Relaxed structures from a DFT study of a free-standing (101) film of 12 cation layers cut from polar orthorhombic (Pca21) ZrO2; polar axis c, 1×2 cell, with 1 × (O²⁻ added on the positive face and O²⁻ taken off on the negative face) per 74 Å² cell

They can include metastable forms, forms that only their symmetry keeps from distorting, and reference structures, such as a clean host or a free molecule. Many lattices were held, and may come from another functional. Learned potentials proposed many of the starting structures, and made any amorphous part.

A film (96 O and 48 Zr atoms), relaxed in r2SCAN+rVV10:
144
Lattice="5.0622 0 0 0 14.6506 0 0 0 35.9" pbc="T T F"
O 1.597 13.556 6.997
O 4.217 8.677 7.648
O 5.043 2.281 7.768
O 2.664 5.271 7.841
O 1.818 9.859 7.808
O 2.466 2.242 7.931
Zr 1.145 11.887 8.009
Zr 1.272 0.597 8.122
Zr 0.884 8.035 8.127
Zr 1.19 4.007 8.288
O 4.271 11.541 8.271
O 0.219 6.012 8.485
Zr 3.526 9.721 9.297
O 0.581 13.552 9.299
O 2.898 0.179 9.522
Zr 3.764 2.186 9.513
Zr 3.575 5.728 9.609
O 2.508 7.576 9.585
O 2.204 11.453 9.729
O 2.455 3.856 9.879
O 0.253 8.779 9.908
O 0.552 1.367 9.978
Zr 3.835 12.941 10.02
O 4.955 3.962 10.064
O 4.62 11.309 10.874
Zr 1.406 0.243 11.442
O 4.665 6.602 11.432
Zr 1.339 7.667 11.418
O 2.745 9.414 11.384
O 2.839 1.958 11.512
O 2.304 5.661 11.525
Zr 1.388 3.649 11.692
Zr 1.374 11.041 11.713
O 2.37 12.977 11.658
O 4.643 14.042 11.723
O 0.428 2.026 12.514
O 0.448 9.332 12.543
Zr 3.699 5.775 13.161
O 0.351 4.657 13.276
O 2.34 7.524 13.276
Zr 3.722 13.051 13.344
O 2.286 0.154 13.382
O 2.742 3.732 13.365
Zr 3.714 9.169 13.44
O 2.747 11.043 13.449
O 0.42 12.042 13.442
Zr 3.71 1.795 13.497
O 4.697 7.39 14.187
O 4.64 0.108 14.363
Zr 1.345 3.849 15.042
O 2.716 5.619 15.086
Zr 1.349 11.137 15.11
O 4.67 2.805 15.197
O 4.683 10.073 15.202
O 2.735 12.908 15.197
O 2.315 1.85 15.254
Zr 1.348 7.261 15.281
O 2.338 9.136 15.253
Zr 1.353 14.578 15.341
O 0.357 5.502 16.027
O 0.376 12.828 16.111
Zr 3.703 1.955 16.894
O 2.315 3.736 16.949
Zr 3.703 9.248 16.91
O 0.37 0.881 17.034
O 0.359 8.156 17.006
O 2.326 11.014 16.994
Zr 3.702 5.365 17.108
O 2.721 7.242 17.079
O 2.731 14.585 17.098
Zr 3.704 12.673 17.157
O 4.677 3.618 17.893
O 4.69 10.918 17.903
Zr 1.345 0.045 18.728
Zr 1.347 7.356 18.735
O 2.721 1.834 18.788
O 4.691 6.265 18.833
O 2.723 9.127 18.809
O 2.323 5.36 18.917
O 2.33 12.668 18.928
O 4.695 13.6 18.853
Zr 1.341 3.477 18.954
Zr 1.35 10.774 18.979
O 0.365 1.711 19.711
O 0.351 9.02 19.718
Zr 3.701 5.468 20.559
O 2.326 7.25 20.639
Zr 3.714 12.778 20.561
O 2.336 14.57 20.61
O 2.727 3.464 20.747
O 0.355 4.372 20.674
O 0.362 11.69 20.688
Zr 3.7 1.572 20.762
Zr 3.705 8.886 20.809
O 2.72 10.766 20.769
O 4.698 7.124 21.535
O 4.695 14.459 21.529
Zr 1.351 3.574 22.395
Zr 1.353 10.889 22.429
O 2.727 12.68 22.447
O 2.311 1.563 22.544
O 4.699 2.444 22.479
O 2.712 5.351 22.459
O 4.689 9.808 22.528
Zr 1.338 6.99 22.636
O 2.322 8.883 22.624
Zr 1.362 14.317 22.57
O 0.343 5.218 23.381
O 0.365 12.576 23.361
Zr 3.701 1.709 24.163
O 0.376 0.549 24.322
O 2.368 3.43 24.258
O 0.297 7.86 24.318
Zr 3.691 9.023 24.264
O 2.338 10.832 24.321
O 2.716 6.965 24.441
Zr 3.719 12.42 24.437
O 2.77 14.353 24.378
Zr 3.685 5.059 24.462
O 4.738 3.259 25.158
O 4.713 10.685 25.233
Zr 1.328 14.441 25.935
Zr 1.307 7.078 26.038
O 2.627 8.909 26.107
O 4.733 13.285 26.127
O 2.766 1.585 26.17
O 2.26 5.059 26.235
O 4.681 5.881 26.217
O 2.317 12.535 26.293
Zr 1.279 3.249 26.472
Zr 1.307 10.591 26.467
O 0.244 8.75 26.988
O 0.493 1.242 27.116
O 2.252 7.032 27.822
Zr 3.772 12.489 27.814
Zr 3.765 1.727 27.925
O 4.946 3.639 27.905
Zr 3.648 5.302 27.91
Zr 3.615 8.547 27.987
O 0.404 11.566 28.017
O 2.92 10.521 28.127
O 2.522 3.306 28.239
O 3.397 14.424 28.459
O 4.413 6.83 28.903

A film (96 O and 48 Zr atoms), relaxed in r2SCAN+rVV10:
144
Lattice="5.0622 0 0 0 14.6506 0 0 0 36" pbc="T T F"
O 1.665 5.746 7.023
O 4.385 8.014 7.662
O 1.976 9.418 7.803
O 2.061 2.173 7.89
Zr 1.132 7.497 7.998
O 4.389 10.856 7.967
Zr 1.173 4.187 8.083
O 2.112 13.045 8.147
Zr 1.294 0.315 8.327
O 4.339 3.701 8.269
Zr 1.18 11.218 8.349
O 4.649 14.024 8.323
Zr 3.696 9.275 9.163
O 0.486 5.943 9.27
Zr 3.589 2.323 9.663
O 2.675 7.35 9.651
O 2.231 4.021 9.829
Zr 3.652 12.964 9.756
O 2.613 0.277 9.873
O 0.336 1.412 9.893
O 0.464 8.778 9.917
O 2.621 11.063 9.861
Zr 3.771 5.605 10.087
O 0.188 11.707 10.237
O 4.583 3.901 10.928
Zr 1.386 7.643 11.429
O 2.847 9.226 11.514
O 4.658 13.983 11.526
Zr 1.312 0.344 11.602
O 2.733 2.11 11.592
O 2.373 12.951 11.591
O 2.324 5.633 11.742
O 4.63 6.663 11.715
Zr 1.482 10.955 11.679
Zr 1.33 3.746 11.837
O 0.438 9.363 12.529
O 0.418 2.004 12.631
O 0.402 12 13.346
Zr 3.738 13.061 13.259
O 2.345 0.172 13.397
Zr 3.683 5.75 13.401
O 2.273 7.482 13.412
O 2.787 11.039 13.413
O 0.375 4.703 13.519
Zr 3.716 9.111 13.493
Zr 3.698 1.843 13.587
O 2.718 3.73 13.57
O 4.713 0.062 14.271
O 4.646 7.426 14.383
Zr 1.355 11.148 15.082
Zr 1.337 3.838 15.211
O 2.742 12.917 15.166
O 4.681 2.749 15.294
O 2.719 5.613 15.27
O 2.331 9.167 15.297
O 4.689 10.109 15.253
O 2.332 1.807 15.357
Zr 1.347 7.277 15.393
Zr 1.357 14.555 15.376
O 0.371 12.808 16.1
O 0.364 5.518 16.181
Zr 3.709 1.925 16.998
Zr 3.703 9.275 16.954
O 2.317 11.037 17.012
O 0.355 0.816 17.075
O 2.332 3.71 17.076
O 0.373 8.206 17.109
Zr 3.703 5.372 17.239
O 2.729 7.271 17.172
Zr 3.707 12.662 17.174
O 2.726 14.551 17.158
O 4.697 3.6 17.972
O 4.681 10.931 17.969
Zr 1.345 0.015 18.793
Zr 1.353 7.381 18.821
O 2.718 1.806 18.874
O 4.694 6.283 18.938
O 2.729 9.153 18.873
O 4.7 13.573 18.899
O 2.326 5.364 19.015
Zr 1.349 10.783 19.03
O 2.334 12.659 18.982
Zr 1.349 3.466 19.053
O 0.356 1.69 19.764
O 0.363 9.036 19.81
Zr 3.717 12.767 20.618
Zr 3.706 5.475 20.655
O 2.333 7.263 20.721
O 2.337 14.553 20.68
Zr 3.702 1.556 20.837
O 2.729 3.454 20.831
O 0.353 4.363 20.757
O 2.726 10.772 20.837
O 0.372 11.693 20.756
Zr 3.71 8.897 20.884
O 4.701 7.131 21.625
O 4.702 14.447 21.589
Zr 1.352 3.569 22.481
O 2.71 5.351 22.541
Zr 1.36 10.889 22.496
O 2.737 12.675 22.517
O 2.315 1.553 22.619
O 4.707 2.431 22.551
O 4.69 9.816 22.607
Zr 1.367 14.306 22.64
Zr 1.342 6.994 22.72
O 2.325 8.887 22.701
O 0.374 12.572 23.436
O 0.342 5.216 23.458
Zr 3.707 1.702 24.238
O 2.375 3.426 24.336
Zr 3.695 9.025 24.339
O 0.378 0.541 24.392
O 0.304 7.863 24.401
O 2.342 10.83 24.396
O 2.774 14.347 24.45
Zr 3.689 5.056 24.545
O 2.721 6.965 24.521
Zr 3.724 12.415 24.508
O 4.745 3.253 25.232
O 4.717 10.683 25.313
Zr 1.331 14.435 26.004
Zr 1.312 7.077 26.121
O 2.771 1.578 26.243
O 2.633 8.908 26.187
O 4.736 13.282 26.201
O 2.265 5.057 26.314
O 4.687 5.878 26.294
O 2.322 12.533 26.369
Zr 1.312 10.59 26.546
Zr 1.285 3.244 26.551
O 0.251 8.749 27.072
O 0.5 1.237 27.189
O 2.258 7.029 27.904
Zr 3.777 12.488 27.891
Zr 3.771 1.721 27.997
O 4.951 3.635 27.981
Zr 3.655 5.3 27.988
Zr 3.62 8.547 28.066
O 0.409 11.567 28.095
O 2.926 10.52 28.207
O 2.528 3.299 28.313
O 3.406 14.421 28.54
O 4.423 6.826 28.977

A film (96 O and 48 Zr atoms), relaxed in r2SCAN+rVV10:
144
Lattice="5.0622 0 0 0 14.6506 0 0 0 36" pbc="T T F"
O 1.656 6.01 7.024
O 1.915 13.273 7.132
O 4.346 8.388 7.739
O 1.935 9.662 7.83
O 2.194 2.211 7.877
Zr 1.215 4.376 8.006
O 4.465 3.676 8.064
Zr 1.071 7.741 8.064
Zr 1.242 11.6 8.075
Zr 1.487 0.303 8.188
O 4.367 11.306 8.387
O 0.4 6.042 9.183
Zr 3.637 9.492 9.336
O 0.552 13.438 9.268
Zr 3.663 2.4 9.504
O 2.876 0.177 9.578
O 0.348 1.349 9.681
O 2.288 4.144 9.731
O 2.64 7.475 9.675
O 2.245 11.309 9.799
O 0.379 8.791 10.008
Zr 3.742 5.724 10.109
Zr 3.834 12.837 10.056
O 4.631 3.937 10.771
O 4.608 11.384 11.094
Zr 1.325 0.304 11.42
O 2.695 2.067 11.411
Zr 1.364 7.687 11.484
O 2.798 9.324 11.493
O 2.31 12.992 11.645
O 2.304 5.645 11.745
O 4.615 6.686 11.734
O 4.605 14.075 11.702
Zr 1.334 3.722 11.756
Zr 1.404 11 11.795
O 0.379 1.965 12.48
O 0.471 9.324 12.659
O 2.278 0.187 13.339
Zr 3.716 13.046 13.332
O 0.352 4.648 13.446
Zr 3.678 5.726 13.408
O 2.297 7.496 13.416
Zr 3.691 1.791 13.511
O 2.705 3.678 13.493
Zr 3.71 9.126 13.536
O 2.753 11.03 13.49
O 0.439 12.082 13.52
O 4.629 0.087 14.369
O 4.638 7.399 14.395
O 4.662 2.73 15.237
Zr 1.323 3.8 15.163
O 2.691 5.581 15.239
Zr 1.344 11.142 15.168
O 2.739 12.92 15.209
O 2.306 1.801 15.321
O 2.325 9.143 15.338
O 4.67 10.094 15.284
Zr 1.335 7.259 15.4
Zr 1.335 14.56 15.361
O 0.335 5.479 16.134
O 0.386 12.826 16.187
Zr 3.692 1.909 16.959
O 2.315 3.692 17.047
Zr 3.696 9.251 16.985
O 0.359 0.84 17.082
O 0.36 8.17 17.113
O 2.324 11.022 17.055
Zr 3.693 5.341 17.227
O 2.714 7.235 17.175
Zr 3.703 12.668 17.209
O 2.721 14.559 17.153
O 4.685 3.578 17.951
O 4.682 10.915 17.984
Zr 1.34 0.015 18.786
Zr 1.342 7.35 18.828
O 2.718 1.799 18.862
O 4.687 6.248 18.926
O 2.718 9.125 18.887
O 4.682 13.586 18.921
Zr 1.337 3.443 19.037
O 2.317 5.337 19.009
O 2.323 12.656 18.996
Zr 1.343 10.768 19.051
O 0.356 1.682 19.775
O 0.35 9.014 19.811
Zr 3.705 12.764 20.631
O 0.342 4.343 20.75
Zr 3.695 5.452 20.652
O 2.323 7.239 20.723
O 2.324 14.549 20.683
Zr 3.693 1.548 20.833
O 2.718 3.44 20.828
O 2.716 10.757 20.845
O 0.36 11.683 20.763
Zr 3.699 8.878 20.89
O 4.692 7.111 21.619
O 4.685 14.441 21.603
Zr 1.341 3.555 22.476
O 2.7 5.335 22.541
Zr 1.348 10.877 22.501
O 2.722 12.665 22.521
O 2.303 1.545 22.62
O 4.693 2.424 22.553
O 4.681 9.798 22.607
Zr 1.355 14.3 22.643
Zr 1.33 6.978 22.721
O 2.315 8.872 22.701
O 0.36 12.561 23.437
O 0.33 5.203 23.455
Zr 3.694 1.693 24.237
O 2.36 3.415 24.337
Zr 3.684 9.012 24.34
O 0.367 0.533 24.395
O 0.291 7.848 24.4
O 2.333 10.819 24.396
Zr 3.677 5.045 24.544
O 2.708 6.953 24.521
Zr 3.713 12.406 24.51
O 2.763 14.338 24.451
O 4.73 3.244 25.234
O 4.707 10.672 25.311
Zr 1.32 14.427 26.006
Zr 1.301 7.068 26.122
O 2.759 1.569 26.244
O 2.622 8.898 26.187
O 4.725 13.272 26.202
O 2.254 5.048 26.314
O 4.675 5.868 26.293
O 2.311 12.523 26.369
Zr 1.273 3.235 26.549
Zr 1.3 10.581 26.548
O 0.24 8.74 27.071
O 0.488 1.229 27.189
O 2.247 7.02 27.904
Zr 3.765 12.479 27.892
Zr 3.759 1.713 27.996
O 4.939 3.627 27.981
Zr 3.644 5.291 27.986
Zr 3.609 8.537 28.066
O 0.397 11.557 28.096
O 2.914 10.511 28.207
O 2.516 3.291 28.312
O 3.394 14.412 28.539
O 4.412 6.817 28.976
